Relaxed surfaces of Ti9C12Hf6O6KRb (P312)

Miller indices refer to the conventional cell with roughly a = 5.5 Å, c = 16.6 Å. A slab's termination, or an adsorbate's site, needn't be the most stable one. Unless it was free, the lattice is the bulk crystal's, which may come from another functional.

A (2-1-13) slab (60 C, 30 Hf, 5 K, 30 O, 5 Rb and 45 Ti atoms), relaxed in r2SCAN with the first 61 atoms held:
175
Lattice="9.4572 0 0 4.7286 18.5389 0 0 0 27.8559" pbc="T T F"
C 4.729 14.021 12.019
C 7.881 14.021 12.019
C 11.033 14.021 12.019
Ti 6.305 12.509 12.289
Ti 9.457 12.509 12.289
Ti 12.61 12.509 12.289
C 4.729 10.996 12.558
C 7.881 10.996 12.558
C 11.033 10.996 12.558
Ti 3.151 9.529 12.848
Ti 6.307 9.528 12.849
Ti 9.457 9.527 12.851
C 4.729 7.962 13.093
C 7.881 7.963 13.093
C 11.033 7.961 13.093
Hf 3.158 6.41 13.341
Hf 6.3 6.411 13.34
Hf 9.456 6.407 13.348
O 1.595 0.314 13.383
O 4.719 0.321 13.369
O 7.872 0.306 13.399
K 3.152 2.636 13.513
Rb 6.305 2.636 13.513
O 1.595 4.958 13.643
O 7.872 4.966 13.628
O 4.719 4.952 13.657
Hf 4.728 17.404 13.679
Hf 7.886 17.401 13.686
Hf 11.029 17.4 13.687
C 6.305 15.85 13.934
C 9.457 15.849 13.934
C 12.61 15.848 13.933
Ti 4.728 14.284 14.175
Ti 7.879 14.282 14.178
Ti 11.035 14.283 14.178
C 6.305 12.815 14.468
C 9.457 12.815 14.468
C 12.61 12.815 14.468
Ti 4.729 11.302 14.738
Ti 7.881 11.302 14.738
Ti 11.033 11.302 14.738
C 3.153 9.79 15.007
C 6.305 9.79 15.007
C 9.457 9.79 15.008
Ti 4.728 8.321 15.301
Ti 7.879 8.322 15.298
Ti 11.035 8.322 15.298
C 3.152 6.757 15.542
C 6.305 6.755 15.542
C 9.457 6.755 15.542
Hf 1.572 5.205 15.789
Hf 4.728 5.201 15.797
Hf 7.886 5.204 15.79
O 7.872 17.639 15.848
O 11.052 17.646 15.832
O 4.719 17.653 15.818
Rb 1.576 1.43 15.962
K 7.881 1.43 15.962
O 9.447 3.745 16.106
O 3.143 3.76 16.077
O 6.324 3.752 16.092
Rb 6.587 4.974 7.861
K 2.803 4.993 8.081
C 4.728 10.528 8.135
C 7.881 10.522 8.133
C 11.033 10.52 8.133
O 4.732 2.476 8.171
Ti 3.151 11.866 8.171
Ti 6.305 11.865 8.171
Ti 9.457 11.853 8.168
O 1.6 2.542 8.356
O 7.863 2.544 8.375
Hf 3.157 8.917 8.487
Hf 6.298 8.919 8.488
Hf 9.458 8.893 8.481
O 4.727 7.49 8.585
O 7.864 7.523 8.607
O 11.052 7.511 8.609
Hf 6.296 1.247 8.775
Hf 3.165 1.251 8.774
Hf 9.457 1.267 8.764
C 6.309 18.192 9.017
C 9.458 18.178 9.041
C 12.61 18.189 9.015
Ti 4.728 16.673 9.415
Ti 7.879 16.669 9.423
Ti 11.035 16.669 9.423
C 6.304 15.191 9.596
C 9.458 15.191 9.597
C 12.611 15.191 9.597
Ti 4.729 13.757 9.983
Ti 7.882 13.755 9.983
Ti 11.033 13.755 9.983
C 3.152 12.213 10.13
C 6.305 12.213 10.13
C 9.457 12.211 10.128
Ti 4.728 10.743 10.478
Ti 7.88 10.747 10.475
Ti 11.034 10.747 10.475
C 3.157 9.169 10.593
C 6.299 9.169 10.593
C 9.456 9.172 10.586
O 3.15 1.519 10.807
O 6.315 1.526 10.799
O 9.446 1.533 10.777
K 7.762 3.916 10.89
Hf 4.728 7.578 10.872
Hf 7.881 7.614 10.879
Hf 11.03 7.618 10.882
Rb 1.602 3.877 10.969
O 3.135 6.188 11.127
O 6.324 6.178 11.131
Hf 1.572 0.052 11.225
Hf 4.728 0.052 11.218
Hf 7.887 0.055 11.227
O 9.447 6.171 11.153
C 4.729 17.062 11.472
C 7.878 17.056 11.476
C 11.037 17.058 11.476
Ti 6.307 15.489 11.8
Ti 9.457 15.487 11.802
Ti 12.608 15.489 11.8
Hf 6.304 16.216 16.169
Hf 12.61 16.224 16.172
Hf 9.46 16.258 16.179
C 4.728 14.655 16.42
C 7.887 14.658 16.414
C 11.029 14.658 16.414
Ti 6.305 13.093 16.557
Ti 9.457 13.099 16.554
Ti 12.61 13.093 16.557
C 4.729 11.636 16.873
C 7.881 11.634 16.872
C 11.034 11.634 16.872
Ti 3.153 10.102 17.1
Ti 6.305 10.101 17.1
Ti 9.457 10.1 17.1
C 4.729 8.618 17.399
C 7.882 8.615 17.4
C 11.033 8.616 17.4
Ti 9.457 7.047 17.801
Ti 3.151 7.052 17.789
Ti 6.308 7.05 17.791
C 1.58 5.485 17.972
C 4.73 5.491 17.959
C 7.88 5.483 17.975
Hf 3.166 3.913 18.169
Hf 6.295 3.907 18.164
Hf 9.459 3.905 18.18
O 6.326 16.379 18.336
O 12.595 16.365 18.341
O 9.455 16.406 18.363
O 1.598 2.614 18.521
O 7.87 2.603 18.472
Hf 4.73 14.927 18.548
Hf 7.883 14.909 18.541
Hf 11.032 14.906 18.54
O 4.728 2.648 18.691
K 2.889 0.257 18.875
Ti 4.729 11.925 18.913
Ti 7.881 11.919 18.912
Ti 11.035 11.919 18.911
C 6.305 13.405 18.866
C 9.457 13.398 18.866
C 12.612 13.404 18.865
Rb 6.604 0.263 19.156
C 3.153 10.508 19.266
C 6.305 10.508 19.267
C 9.457 10.508 19.265
Ti 4.729 9.026 19.453
Ti 7.882 9.024 19.455
Ti 11.034 9.025 19.455
C 3.154 7.781 19.717
C 6.304 7.78 19.718
C 9.458 7.781 19.722

A (2-1-13) slab (60 C, 30 Hf, 5 K, 30 O, 5 Rb and 45 Ti atoms), relaxed in r2SCAN with the first 67 atoms held:
175
Lattice="9.4572 0 0 4.7286 18.5389 0 0 0 28.4338" pbc="T T F"
C 3.153 12.202 12.037
C 6.305 12.202 12.037
C 9.457 12.202 12.037
Ti 4.728 10.733 12.331
Ti 7.879 10.735 12.328
Ti 11.035 10.734 12.328
C 3.152 9.169 12.572
C 6.305 9.168 12.572
C 9.457 9.168 12.572
O 9.447 1.527 12.848
Hf 4.728 7.613 12.827
Hf 7.886 7.617 12.82
Hf 11.029 7.617 12.819
O 3.143 1.512 12.878
O 6.324 1.52 12.862
Rb 1.576 3.842 12.992
K 7.881 3.842 12.992
O 3.143 6.172 13.107
O 6.324 6.165 13.122
O 9.447 6.158 13.136
Hf 1.572 0.067 13.166
Hf 4.728 0.071 13.158
Hf 7.886 0.068 13.165
C 4.729 17.056 13.413
C 7.881 17.054 13.412
C 11.033 17.056 13.413
Ti 6.307 15.489 13.657
Ti 9.457 15.49 13.654
Ti 12.608 15.489 13.657
C 4.729 14.021 13.947
C 7.881 14.021 13.947
C 11.033 14.021 13.947
Ti 6.305 12.509 14.217
Ti 9.457 12.509 14.217
Ti 12.61 12.509 14.217
C 4.729 10.996 14.487
C 7.881 10.996 14.486
C 11.033 10.996 14.486
Ti 3.151 9.529 14.777
Ti 6.307 9.528 14.777
Ti 9.457 9.527 14.78
C 4.729 7.962 15.021
C 7.881 7.963 15.021
C 11.033 7.961 15.021
O 1.595 0.314 15.312
O 4.719 0.321 15.298
O 7.872 0.306 15.327
Hf 3.158 6.41 15.269
Hf 6.3 6.411 15.268
Hf 9.456 6.407 15.276
K 3.152 2.636 15.441
Rb 6.305 2.636 15.441
O 1.595 4.958 15.571
O 4.719 4.952 15.585
O 7.872 4.966 15.556
Hf 4.728 17.404 15.607
Hf 7.886 17.401 15.614
Hf 11.029 17.4 15.615
C 6.305 15.85 15.862
C 9.457 15.849 15.862
C 12.61 15.848 15.861
Ti 4.728 14.284 16.103
Ti 7.879 14.282 16.106
Ti 11.035 14.283 16.106
C 6.305 12.815 16.397
C 9.457 12.815 16.396
C 12.61 12.815 16.397
O 9.458 3.247 7.387
O 6.31 3.4 7.603
O 3.146 3.471 7.722
Hf 1.575 2.282 8.122
Hf 4.724 2.29 8.125
Hf 7.886 2.264 8.105
C 6.306 0.643 8.501
C 9.458 0.632 8.538
C 3.149 0.655 8.487
Ti 6.305 17.765 8.92
Ti 9.459 17.766 8.913
Ti 12.608 17.762 8.923
C 4.729 16.282 9.142
C 7.883 16.285 9.145
C 11.031 16.284 9.144
Ti 6.305 14.837 9.508
Ti 9.457 14.837 9.509
Ti 12.609 14.836 9.509
C 4.729 13.363 9.648
C 7.882 13.365 9.65
C 11.033 13.364 9.649
K 2.814 5.259 9.728
Rb 6.523 5.254 9.722
Ti 3.151 11.924 10.006
Ti 6.306 11.925 10.006
Ti 9.457 11.918 10.006
O 4.733 2.646 10.132
O 7.877 2.648 10.143
C 4.728 10.426 10.093
C 7.883 10.418 10.092
C 11.033 10.418 10.092
O 1.578 2.654 10.157
Hf 3.156 8.917 10.428
Hf 6.302 8.921 10.429
Hf 9.458 8.894 10.42
O 4.723 7.437 10.598
O 7.871 7.472 10.64
O 11.048 7.457 10.633
Hf 3.158 1.235 10.672
Hf 6.301 1.235 10.668
Hf 9.456 1.224 10.655
C 6.311 18.233 10.962
C 9.456 18.238 10.959
C 12.605 18.228 10.965
Ti 4.728 16.641 11.289
Ti 7.879 16.646 11.285
Ti 11.036 16.645 11.288
C 6.305 15.197 11.545
C 9.457 15.197 11.545
C 12.61 15.197 11.545
Ti 4.729 13.685 11.846
Ti 7.881 13.685 11.845
Ti 11.033 13.685 11.845
Ti 4.729 11.325 16.595
Ti 7.881 11.325 16.596
Ti 11.033 11.325 16.596
C 3.152 9.819 16.894
C 6.305 9.818 16.894
C 9.457 9.817 16.895
Ti 4.727 8.369 17.148
Ti 11.035 8.367 17.146
Ti 7.88 8.364 17.152
C 3.147 6.785 17.467
C 6.311 6.777 17.478
C 9.453 6.771 17.48
Hf 1.565 5.252 17.744
Hf 7.883 5.259 17.748
Hf 4.731 5.268 17.752
O 4.735 17.618 17.834
O 7.886 17.565 17.831
K 8.016 1.399 17.916
O 11.061 17.621 17.875
Hf 6.305 16.092 18.005
Hf 9.459 16.108 18.005
Hf 12.615 16.102 18.008
O 3.147 3.799 18.248
O 6.306 3.796 18.236
O 9.467 3.775 18.261
Ti 6.306 13.087 18.429
Ti 9.458 13.09 18.428
Ti 12.61 13.088 18.429
C 4.729 14.606 18.357
C 7.886 14.606 18.353
C 11.038 14.611 18.36
Rb 1.836 1.261 18.53
C 4.729 11.645 18.795
C 7.881 11.643 18.793
C 11.034 11.644 18.794
Ti 3.152 10.175 18.926
Ti 6.306 10.173 18.925
Ti 9.457 10.169 18.926
C 4.731 8.691 19.314
C 7.881 8.689 19.318
C 11.028 8.69 19.315
Ti 9.46 7.238 19.518
Ti 3.144 7.258 19.496
Ti 6.306 7.252 19.513
C 1.57 5.74 19.93
C 4.726 5.751 19.926
C 7.878 5.707 19.986
Hf 3.157 4.245 20.235
Hf 9.439 4.126 20.263
Hf 6.302 4.183 20.254
Rb 6.038 0.658 20.513
O 7.839 2.817 20.603
O 1.607 3.04 21.022
O 4.695 3.049 21.11
K 2.999 2.243 22.91

A (2-1-12) slab (48 C, 24 Hf, 4 K, 24 O, 4 Rb and 36 Ti atoms), relaxed in r2SCAN with the first 64 atoms held:
140
Lattice="9.4572 0 0 0 17.505 0 0 0 28.5063" pbc="T T F"
Ti 0 16.972 11.982
Ti 3.151 16.971 11.985
Ti 6.307 16.971 11.984
Hf 1.572 9.06 12.256
Hf 4.728 9.057 12.265
Hf 7.886 9.06 12.257
C 1.576 15.559 12.478
C 4.729 15.559 12.478
C 7.881 15.559 12.478
O 3.143 7.67 12.743
O 6.324 7.664 12.76
O 9.447 7.659 12.775
Rb 1.576 5.346 12.956
K 7.881 5.346 12.956
Ti 0 14.099 12.956
Ti 3.152 14.099 12.956
Ti 6.305 14.099 12.956
O 9.447 3.033 13.138
O 3.143 3.023 13.169
O 6.324 3.029 13.153
C 1.576 12.639 13.435
C 4.729 12.639 13.435
C 7.881 12.639 13.435
Hf 4.728 1.636 13.648
Hf 1.572 1.633 13.656
Hf 7.886 1.633 13.655
Ti 0 11.225 13.931
Ti 3.151 11.226 13.927
Ti 6.307 11.226 13.928
C 0 0.132 14.118
C 3.152 0.131 14.117
C 6.305 0.132 14.118
C 1.576 9.709 14.388
C 4.729 9.709 14.388
C 7.881 9.71 14.389
Ti 1.578 16.12 14.578
Ti 4.728 16.121 14.576
Ti 7.879 16.12 14.579
Hf -0.001 8.206 14.858
Hf 3.158 8.208 14.851
Hf 6.3 8.208 14.85
C 0 14.707 15.071
C 3.153 14.707 15.072
C 6.305 14.707 15.072
O 7.872 6.818 15.337
O 1.595 6.813 15.354
O 4.719 6.808 15.369
K 3.152 4.495 15.55
Rb 6.305 4.495 15.55
Ti 1.576 13.247 15.55
Ti 4.729 13.247 15.55
Ti 7.881 13.247 15.55
O 1.595 2.177 15.746
O 4.719 2.182 15.732
O 7.872 2.172 15.763
C 0 11.787 16.029
C 3.153 11.787 16.028
C 6.305 11.787 16.029
Hf -0.001 0.784 16.242
Hf 3.158 0.782 16.249
Hf 6.3 0.781 16.25
Ti 1.578 10.375 16.522
Ti 4.728 10.374 16.525
Ti 7.879 10.375 16.521
Rb 7.897 5.548 5.838
O 6.344 4.019 7.368
O 9.438 4.04 7.391
O 3.169 4.332 7.791
Hf 4.742 3.128 8.312
Hf 1.583 3.181 8.345
Hf 7.889 3.099 8.378
C 3.151 1.627 8.871
C 0.007 1.62 8.954
C 6.314 1.608 8.952
Ti 1.579 0.231 9.526
Ti 4.734 0.221 9.531
Ti 7.881 0.221 9.549
K 3.387 6.001 9.753
C 0.005 16.306 9.941
C 3.155 16.304 9.942
C 6.303 16.307 9.942
O 1.604 3.822 10.306
O 4.727 3.779 10.253
O 7.887 3.777 10.306
Ti 1.578 14.896 10.526
Ti 4.727 14.894 10.528
Ti 7.882 14.89 10.527
C 0 13.429 10.876
C 3.153 13.431 10.877
C 6.306 13.43 10.876
Hf 3.164 2.446 11.006
Hf 0.004 2.452 11.003
Hf 6.301 2.477 11.009
C 1.586 0.977 11.494
C 4.729 0.98 11.496
C 7.882 0.972 11.511
Ti 1.575 12.047 11.454
Ti 4.731 12.043 11.456
Ti 7.881 12.045 11.456
C 0.001 10.517 11.72
C 3.151 10.512 11.718
C 6.305 10.518 11.726
C 1.577 16.828 16.78
C 4.73 16.83 16.786
C 7.88 16.834 16.789
C 0 8.861 17.01
C 3.153 8.869 16.996
C 6.314 8.864 17.012
Ti 0.002 15.303 17.05
Ti 3.152 15.301 17.051
Ti 6.304 15.299 17.052
Hf 1.573 7.364 17.498
Hf 4.733 7.389 17.504
Hf 7.892 7.395 17.5
C 1.577 13.916 17.63
C 4.728 13.917 17.63
C 7.881 13.915 17.629
Ti 6.307 12.45 17.98
Ti 3.153 12.456 17.979
Ti 9.456 12.453 17.979
O 6.332 6.02 18.2
O 3.159 6.064 18.2
O 9.455 6.062 18.253
C 1.575 11.039 18.565
C 4.733 11.04 18.566
C 7.883 11.042 18.565
K 8.115 3.84 18.753
Ti 0.006 9.62 18.975
Ti 3.153 9.62 18.957
Ti 6.308 9.61 18.98
C 1.586 8.233 19.554
C 4.736 8.221 19.552
C 7.879 8.214 19.636
Hf 3.161 6.742 20.128
Hf 0.014 6.713 20.194
Hf 6.312 6.661 20.161
O 7.898 5.509 20.715
O 1.616 5.822 21.138
O 4.709 5.801 21.116
Rb 3.168 4.294 22.669

A (2-1-11) slab (48 C, 24 Hf, 4 K, 24 O, 4 Rb and 36 Ti atoms), relaxed in r2SCAN with the first 84 atoms held:
140
Lattice="9.4572 0 0 4.7286 16.8543 0 0 0 30.9935" pbc="T T F"
C 4.729 14.159 12.153
C 7.881 14.159 12.153
C 11.033 14.159 12.153
Ti 3.151 0.92 12.748
Ti 6.307 0.92 12.747
Ti 9.457 0.92 12.745
K 7.881 6.879 12.803
Rb 11.033 6.879 12.803
Ti 6.307 12.839 12.858
Ti 9.457 12.838 12.861
Ti 12.608 12.839 12.857
O 9.447 4.622 13.338
O 3.143 4.617 13.371
O 6.324 4.619 13.353
C 4.729 11.411 13.547
C 7.881 11.412 13.547
C 11.033 11.411 13.547
C 6.305 16.454 13.452
C 9.457 16.454 13.452
C 12.61 16.454 13.452
Hf 1.572 3.318 14.066
Hf 4.728 3.319 14.057
Hf 7.886 3.318 14.065
Ti 4.729 15.085 14.15
Ti 7.881 15.085 14.15
Ti 11.033 15.085 14.15
Hf 3.158 9.999 14.235
Hf 6.3 9.999 14.234
Hf 9.456 9.997 14.242
C 3.152 1.905 14.753
C 6.305 1.906 14.753
C 9.457 1.906 14.753
C 6.305 13.717 14.847
C 9.457 13.717 14.847
C 12.61 13.717 14.847
O 7.872 8.7 14.929
O 11.052 8.697 14.946
O 4.719 8.695 14.962
Ti 1.578 0.478 15.441
Ti 4.728 0.478 15.439
Ti 7.879 0.478 15.442
K 3.152 6.437 15.497
Rb 6.305 6.437 15.497
Ti 4.728 12.396 15.555
Ti 7.879 12.397 15.551
Ti 11.035 12.397 15.552
O 1.595 4.177 16.047
O 4.719 4.18 16.032
O 7.872 4.174 16.065
C 4.729 16.012 16.146
C 7.881 16.012 16.146
C 11.033 16.012 16.146
C 3.152 10.97 16.241
C 6.305 10.968 16.241
C 9.457 10.968 16.241
Hf 3.158 2.876 16.759
Hf 6.3 2.876 16.76
Hf 9.456 2.877 16.751
Ti 6.305 14.643 16.844
Ti 9.457 14.643 16.844
Ti 12.61 14.643 16.844
Hf 4.728 9.555 16.936
Hf 7.886 9.556 16.929
Hf 11.029 9.557 16.928
C 1.576 1.464 17.447
C 4.729 1.464 17.447
C 7.881 1.462 17.447
C 4.729 13.274 17.541
C 7.881 13.274 17.541
C 11.033 13.274 17.541
O 3.143 8.258 17.623
O 6.324 8.255 17.64
O 9.447 8.252 17.656
Ti 3.151 0.035 18.136
Ti 6.307 0.036 18.135
Ti 9.457 0.036 18.133
K 7.881 5.995 18.191
Rb 11.033 5.995 18.191
Ti 6.307 11.954 18.246
Ti 9.457 11.954 18.249
Ti 12.608 11.955 18.245
C 6.305 15.57 18.84
C 9.457 15.57 18.84
C 12.61 15.57 18.84
O 3.147 4.774 7.625
O 6.311 4.793 7.637
O 9.457 4.847 7.677
Hf 1.574 4.1 8.584
Hf 4.73 4.065 8.556
Hf 7.883 4.11 8.589
C 3.15 2.569 9.449
C 6.308 2.572 9.446
C 9.456 2.58 9.438
Ti 1.581 1.347 10.187
Ti 4.73 1.344 10.19
Ti 7.875 1.351 10.187
O 4.727 4.91 10.42
O 1.575 4.954 10.475
O 7.884 4.964 10.484
C 4.728 16.821 10.849
C 7.882 16.824 10.849
C 11.033 16.826 10.85
Hf 9.457 3.734 11.311
Hf 3.162 3.763 11.309
Hf 6.295 3.772 11.313
Ti 6.304 15.542 11.596
Ti 9.457 15.542 11.597
Ti 12.611 15.542 11.596
C 1.579 2.345 12.049
C 7.877 2.345 12.05
C 4.73 2.35 12.051
C 7.879 10.531 18.946
C 4.724 10.523 18.954
C 11.041 10.53 18.958
Ti 4.728 14.189 19.385
Ti 7.881 14.192 19.384
Ti 11.034 14.194 19.382
Hf 3.163 9.136 19.68
Hf 6.291 9.116 19.667
Hf 9.461 9.169 19.666
C 6.304 12.896 20.181
C 9.46 12.897 20.179
C 12.608 12.897 20.179
O 7.893 7.908 20.511
O 4.719 7.943 20.591
O 11.033 7.919 20.599
Ti 4.738 11.545 20.791
Ti 7.865 11.553 20.778
Ti 11.042 11.577 20.782
C 6.309 10.249 21.569
C 3.166 10.273 21.636
C 9.44 10.271 21.624
Hf 7.889 8.835 22.329
Hf 4.724 8.81 22.419
Hf 11.028 8.93 22.403
K 1.845 5.795 22.488
O 3.118 7.863 23.266
O 9.457 7.856 23.323
O 6.349 8.129 23.508
Rb 7.828 6.969 25.294
